Relaxed point defects in Zr5Si4 (P41212)

Each is one defect in a periodic cell, named by the atoms that it adds and removes. Nearby atoms may have rearranged, and its site needn't be the most stable one. Unless it was free, the lattice is the bulk crystal's, which may come from another functional.

One interstitial F atom (FSi32Zr40), relaxed in PBEsol with the lattice free:
73
Lattice="-7.0764 -7.0764 0 0.0205 7.056 -13.0098 14.2102 14.0955 -26.0509" pbc="T T T"
Si 12.135 18.66 -36.757
Si 6.792 11.953 -35.025
Si 9.631 16.183 -34.882
Zr 8.171 14.08 -34.179
Zr 11.717 17.626 -34.228
Zr 5.916 12.847 -32.593
Zr 10.68 15.148 -32.109
Si 5.757 10.181 -31.784
Si 8.607 13.049 -31.644
Zr 7.191 11.585 -29.821
Zr 4.855 9.292 -29.33
Zr 9.604 14.04 -28.897
Si 7.537 9.094 -28.553
Zr 9.664 10.537 -27.736
Zr 13.204 14.074 -27.686
Si 8.171 12.63 -27.016
Si 3.919 8.301 -26.925
Zr 6.17 10.534 -26.663
Zr 1.294 8.257 -26.063
F 4.113 11.076 -26.063
Zr 10.675 12.995 -25.614
Si 8.546 10.902 -25.279
Si 5.677 8.076 -25.154
Zr 7.121 13.041 -24.462
Zr 3.591 9.576 -24.441
Si 2.17 7.378 -23.633
Si 5.027 11.669 -23.55
Zr 7.096 9.535 -23.283
Zr 9.42 11.802 -22.82
Zr 4.64 7.052 -22.366
Si -0.297 4.91 -21.956
Si 2.545 9.129 -21.882
Zr 1.083 7.031 -21.158
Zr 4.597 10.587 -21.144
Si 6.085 8.489 -20.5
Si 3.238 5.627 -20.395
Zr 8.179 10.565 -20.013
Zr -1.192 5.803 -19.533
Zr 3.582 8.086 -19.103
Si -1.356 3.144 -18.721
Si 1.506 5.991 -18.616
Zr 3.604 4.504 -17.972
Zr 7.124 8.067 -17.958
Si 2.146 2.451 -17.234
Si 5.003 6.686 -17.16
Zr 0.069 4.546 -16.75
Zr -2.258 2.25 -16.296
Zr 2.551 7.003 -15.833
Si 4.686 4.934 -15.566
Si 0.395 2.077 -15.483
Zr 2.593 3.498 -14.675
Zr 6.058 7.027 -14.654
Si 1.093 5.584 -13.962
Si -3.157 1.377 -13.837
Zr -1.065 3.505 -13.502
Zr -5.81 1.21 -13.037
Zr 3.55 6.077 -12.453
Si 1.318 3.826 -12.191
Si -1.429 1.001 -12.099
Zr -3.522 2.494 -11.38
Zr 0.014 6.035 -11.43
Si -4.966 0.367 -10.563
Zr -0.02 2.434 -10.219
Zr 2.308 4.762 -9.786
Zr -2.475 0.021 -9.295
Si -1.01 1.437 -7.472
Si -3.879 -1.413 -7.332
Zr 1.089 3.511 -7.007
Zr -3.51 -2.529 -4.888
Zr 0.02 1.002 -4.936
Si -4.953 -4.615 -4.234
Si -2.107 -0.377 -4.091
Si -2.476 -2.111 -2.359
